Relaxed structures: Si0.96875Sn0.03125/Si0.5Ge0.5 on Ge(001)

Each layer is strained to the substrate's lattice, and an alloy is one quasirandom cell.

A superlattice of the two layers (Ge22Si73Sn), relaxed in r2SCAN:
96
Lattice="7.9903 0 0 0 7.9903 0 0 0 32.3187" pbc="T T T"
Si 4.007 0 0.637
Si 7.979 0 0.674
Si 3.998 3.995 0.665
Si 7.988 3.995 0.703
Si 2.005 0.005 1.941
Si 2.005 3.99 1.999
Si 5.986 4.001 2.009
Si 5.986 7.985 1.998
Si 2.002 1.966 3.288
Si 5.988 1.996 3.327
Si 2.002 6.024 3.279
Si 5.988 5.995 3.335
Si 0.023 1.977 4.624
Si 3.973 1.977 4.632
Si 0.026 6.014 4.623
Si 3.97 6.014 4.632
Si 0.119 3.995 5.89
Si 3.876 3.995 5.895
Si 0.005 0 5.992
Si 3.99 0 5.997
Si 1.997 0.001 7.324
Si 5.993 0 7.331
Si 1.997 3.995 7.319
Sn 5.994 3.996 7.326
Si 1.997 1.992 8.656
Si 1.997 5.999 8.656
Si 5.993 1.877 8.758
Si 5.993 6.114 8.758
Si 0.021 1.972 10.022
Si 3.974 1.972 10.023
Si 0.02 6.019 10.022
Si 3.975 6.019 10.023
Si 0.001 3.995 11.313
Si 3.994 3.995 11.316
Si 0.031 0 11.37
Si 3.965 0 11.373
Si 1.995 3.997 12.642
Si 5.995 3.994 12.636
Si 5.995 0.002 12.661
Si 1.996 7.989 12.713
Si 1.995 2.016 13.989
Si 5.995 2.008 13.978
Si 1.995 5.974 13.997
Si 5.995 5.983 13.97
Si 0.001 2.028 15.306
Si 3.994 2.028 15.294
Si 4.004 5.963 15.294
Si 7.981 5.963 15.306
Ge 3.997 0 16.64
Si 4 3.995 16.636
Ge 7.989 0 16.657
Si 7.985 3.995 16.652
Si 5.985 0.023 18.018
Si 2.005 4.019 17.958
Si 5.985 3.972 17.966
Si 2.005 7.968 18.015
Ge 2.023 2.013 19.332
Si 5.967 2.012 19.326
Si 2.023 5.978 19.322
Ge 5.967 5.978 19.335
Si 4.025 2.028 20.693
Ge 7.957 2.029 20.707
Ge 0.034 5.962 20.707
Si 3.964 5.962 20.693
Ge 3.995 0 22.034
Si 3.995 3.995 22.032
Ge 0 0 22.101
Si 0 3.995 22.094
Ge 2.014 3.962 23.429
Ge 5.976 4.028 23.429
Ge 2.017 0.032 23.492
Ge 5.973 7.959 23.492
Si 2.03 2.016 24.856
Ge 5.961 2.016 24.857
Ge 2.029 5.974 24.855
Si 5.96 5.974 24.858
Ge 0.033 2.031 26.223
Si 3.965 2.03 26.22
Si 4.023 5.96 26.22
Ge 7.959 5.959 26.223
Ge 0.001 0 27.622
Ge 3.994 0 27.56
Si 0.002 3.995 27.623
Si 3.993 3.995 27.567
Si 2.014 4.026 28.916
Si 5.977 3.964 28.907
Si 5.974 0.03 28.952
Si 2.016 7.96 28.956
Ge 2.03 2.006 30.273
Si 5.96 2.009 30.272
Si 2.031 5.984 30.282
Ge 5.96 5.98 30.262
Si 4.024 2.006 31.65
Ge 7.959 2.006 31.643
Ge 0.02 5.984 31.643
Si 3.978 5.984 31.65
